Relaxed structures: BaGa on amorphous HfSiO4

The learned potential PET-MAD made the oxide and the electrode by melting and quenching. DFT then relaxed the atoms toward forces of 0.1 eV/Å.

A periodic stack of oxide and electrode (Ba15Ga14Hf19O76Si19), relaxed in r2SCAN:
143
Lattice="10.5 0 0 0 10.5 0 0 0 25.4909" pbc="T T T"
O 4.101 10.408 0.223
O 6.505 1.072 0.267
O 9.355 0.909 0.432
Hf 6.012 3.188 0.403
Si 1.909 6.869 0.366
O 9.017 8.485 0.369
O 5.442 6.58 0.658
O 6.224 9.054 0.796
Hf 2.158 0.09 0.925
Si 5.529 0.002 1.024
O 2.059 8.374 1.002
O 4.173 4.311 1.094
O 9.002 6.184 1.351
O 2.719 1.909 1.726
Si 5.73 7.764 1.696
O 0.517 3.964 1.787
O 2.181 6.061 1.821
Si 9.428 0.87 2.031
Hf 9.187 4.23 2.179
Hf 2.471 3.666 2.303
O 6.594 3.884 2.307
O 0.496 0.477 2.425
O 5.347 0.386 2.564
O 4.429 8.178 2.563
Hf 8.765 8.179 2.558
O 8.535 10.14 2.586
O 6.978 7.508 2.662
O 8.977 2.252 2.751
Hf 2.402 7.72 2.996
O 2.64 9.755 3.296
O 0.325 7.835 3.372
Si 5.662 4.246 3.598
O 4.199 3.478 3.718
O 5.372 5.839 3.716
O 9.274 5 4.027
O 1.555 2.84 4.058
Hf 4.628 10.054 4.192
Hf 1.435 0.622 4.288
O 3.1 6.827 4.67
O 8.73 8.39 4.65
Si 4.721 6.775 4.894
Si 10.297 8.173 4.93
O 6.305 3.665 4.99
O 3.262 0.836 5.129
O 5.231 8.321 5.091
O 5.753 0.809 5.286
O 0.644 9.485 5.384
Ba 8.194 1.739 5.551
Hf 4.576 2.471 5.64
Si 9.664 5.329 5.577
Si 1.355 3.093 5.674
O 10.426 6.787 5.795
O 0.64 1.644 5.979
O 0.332 4.286 6.07
O 5.076 6.002 6.273
O 2.788 3.357 6.359
O 8.4 5.134 6.572
Hf 6.444 4.795 7.182
O 5.448 3.037 7.331
Ba 6.916 8.474 7.308
Ba 2.855 6.002 7.801
Ba 1.081 10.466 8.109
Ga 8.407 0.78 8.953
Ga 5.908 5.891 9.548
Ba 9.267 5.161 9.73
Ga 9.259 8.912 9.833
Ba 5.374 2.423 9.9
Ga 4.527 8.261 10.146
Ga 1.037 7.78 10.186
Ga 6.621 9.946 10.296
Ga 7.315 7.542 10.937
Ga 9.816 7.618 12.193
Ba 3.274 6.142 12.323
Ba 2.333 9.878 12.505
Ba 8.78 0.75 12.63
Ga 5.772 9.257 12.627
Ba 7.437 6.11 14.065
Ga 9.785 8.652 14.52
Ga 4.551 8.658 14.746
Ba 5.371 1.502 14.974
Ga 7.164 9.278 14.962
Ga 8.728 0.11 16.464
Ba 1.759 9.572 16.553
Ga 8.874 7.879 16.766
Si 3.29 1.9 17.803
Ba 9.15 3.102 18.053
Ba 5.831 8.899 18.065
O 4.238 3.221 18.239
O 1.812 2.106 18.544
O 3.163 8.766 18.76
O 4.331 0.833 19.09
O 1.556 6.606 19.506
Si 2.917 7.488 19.676
O 7.007 2.866 19.8
O 4.297 6.618 19.82
Hf 4.999 2.645 19.959
Ba 9.788 9.257 20.065
O 9.643 1.948 20.328
O 1.49 0.08 20.351
O 0.852 4.153 20.372
Hf 1.208 2.128 20.516
Si 0.822 5.701 20.712
Hf 3.42 10.323 20.671
O 9.797 6.259 20.942
O 7.725 0.109 21.021
O 3.278 2.022 21.094
O 4.465 4.336 21.08
O 2.704 8.234 21.147
O 5.377 9.432 21.078
Si 4.889 5.897 21.183
O 6.477 5.895 21.297
Hf 7.922 2.084 21.39
O 7.775 8.142 21.728
Si 6.832 9.469 21.782
O 5.829 1.981 22.103
O 1.662 6.047 22.062
Hf 8.218 6.194 22.158
O 4.174 6.629 22.471
Si 2.652 7.251 22.511
O 0.879 1.655 22.554
O 8.311 4.006 22.631
O 3.313 10.389 22.761
Hf 4.205 3.243 22.946
O 6.727 9.933 23.372
O 8.384 1.679 23.527
O 9.909 9.744 23.459
O 2.364 3.609 23.564
O 2.038 8.184 23.632
Hf 1.38 10.144 23.587
Hf 4.892 0.663 23.698
Si 1.176 2.59 23.858
Si 8.759 3.206 24.017
O 8.602 6.501 24.081
O 10.335 3.403 24.3
O 5.347 4.664 24.401
Hf 8.461 10.269 24.582
O 4.616 2.327 24.762
O 1.557 1.379 24.891
O 3.102 6.218 24.95
O 0.461 6.625 25.221
O 7.972 3.618 25.401
Si 9.379 6.929 25.418
Si 4.452 5.498 25.481

A periodic stack of oxide and electrode (Ba15Ga14Hf19O76Si19), relaxed in r2SCAN:
143
Lattice="10.5 0 0 0 10.5 0 0 0 24.7176" pbc="T T T"
O 9.05 3.674 0.115
O 10.182 8.548 0.079
Hf 1.572 9.067 0.104
O 3.719 9.689 0.214
O 1.578 3.261 0.384
Si 8.625 8.591 0.45
O 8.072 10.141 0.55
O 5.558 7.65 0.729
O 1.363 0.33 0.851
O 4.095 1.624 0.945
Hf 7.373 4.063 1.019
Hf 10.439 4.539 1.15
O 2.548 7.716 1.495
O 7.048 1.985 1.555
Si 7.409 0.392 1.8
Hf 1.961 1.904 1.797
O 8.394 7.934 1.903
Hf 4.536 8.719 1.956
O 8.6 5.082 2.195
O 5.904 10.36 2.244
O 0.357 6.299 2.317
O 0.305 3.011 2.53
O 5.793 4.071 2.616
Hf 5.165 2.124 2.704
Si 1.538 7.323 2.723
O 8.469 0.305 3.06
O 0.831 8.776 3.09
O 3.263 2.566 3.222
O 3.302 9.696 3.338
Hf 8.965 6.777 3.382
O 4.702 7.379 3.492
O 1.246 0.849 3.595
Si 1.785 9.856 3.909
O 2.187 6.8 4.095
Hf 5.461 5.489 4.171
Hf 10.304 2.233 4.333
O 7.237 6.527 4.268
Si 8.627 10.121 4.545
O 5.268 1.754 4.627
O 8.479 2.995 4.556
O 8.932 8.522 4.657
O 3.644 4.741 4.775
O 10.02 5.737 4.988
O 9.739 0.508 5.311
Hf 3.67 8.012 5.268
O 7.173 10.1 5.266
Hf 3.24 2.811 5.434
O 1.206 3.192 5.352
O 1.986 9.393 5.443
O 6.263 4.266 5.572
Hf 1.738 5.425 5.73
Si 7.572 3.383 5.837
O 5.31 6.818 5.918
Hf 6.913 8.089 5.884
O 4.989 9.323 6.004
Hf 5.638 0.714 6.324
Si 9.373 5.67 6.521
O 2.688 6.896 6.642
O 7.149 2.092 6.721
O 8.61 4.242 6.823
O 8.398 6.92 6.841
O 3.959 1.648 6.9
O 0.289 5.721 7.339
Ba 0.336 8.647 7.287
Ba 4.782 5.26 8.017
Ba 8.67 2.109 8.794
Ba 3.55 0.814 9.984
Ba 0.985 5.451 9.994
Ba 7.138 8.672 10.195
Ga 3.575 7.742 10.452
Ga 1.116 9.005 10.564
Ga 3.808 3.786 10.922
Ga 6.353 2.767 11.043
Ga 8.66 4.151 11.461
Ba 9.477 0.707 12.139
Ga 10.09 7.879 12.283
Ga 4.3 9.318 12.547
Ga 6.134 0.658 12.654
Ba 5.571 5.98 12.729
Ga 2.278 7.122 12.755
Ga 4.677 2.761 13.081
Ga 1.693 9.741 13.207
Ga 9.099 5.778 13.314
Ba 1.497 3.745 13.566
Ga 3.664 8.147 14.738
Ba 7.718 3.045 14.862
Ba 7.484 8.958 14.901
Ga 0.102 0.392 15.156
Ba 3.425 0.871 15.431
Ba 0.501 7.471 15.68
O 7.314 9.683 17.573
O 0.263 4.769 17.672
O 8.988 6.852 17.722
O 8.136 4.215 17.825
O 2.677 3.485 18.174
Si 9.29 5.332 18.205
O 5.197 0.671 18.295
Ba 10.464 1.034 18.282
O 5.606 3.368 18.376
Ba 4.071 8.526 18.388
Si 6.756 0.352 18.55
O 7.668 1.732 18.47
Si 7.147 3.289 18.775
Si 1.453 4.354 18.761
Hf 8.284 8.389 18.892
Hf 4.053 2.275 19.136
O 1.91 5.745 19.466
O 0.715 3.346 19.845
O 9.416 5.324 19.796
O 7.029 10.093 20.017
O 5.171 7.242 20.142
O 1.841 8.246 20.225
O 7.409 3.605 20.337
O 8.686 7.678 20.7
Si 1.79 6.714 20.792
O 5.253 1.757 20.876
O 3.065 2.982 20.883
Si 9.302 6.255 21.115
O 1.04 1.153 21.202
Si 1.445 2.708 21.166
O 4.142 9.7 21.196
Hf 2.181 9.973 21.198
O 5.441 4.964 21.485
Si 4.781 6.534 21.485
Hf 5.774 0.029 21.619
O 0.378 6.414 21.579
Si 7.012 4.351 21.727
O 3.133 6.412 21.68
O 8.207 5.417 22.047
Hf 4.511 3.067 22.442
O 1.087 3.539 22.493
O 6.529 3.269 22.846
O 5.465 7.176 22.834
O 1.792 9.23 22.915
O 3.505 1.422 23.16
O 3.406 4.297 23.515
O 5.718 0.356 23.612
Si 1.818 4.23 23.782
O 7.739 7.817 24.034
Si 6.335 6.994 24.204
Si 4.271 0.605 24.352
O 0.966 5.469 24.36
O 6.591 5.444 24.592
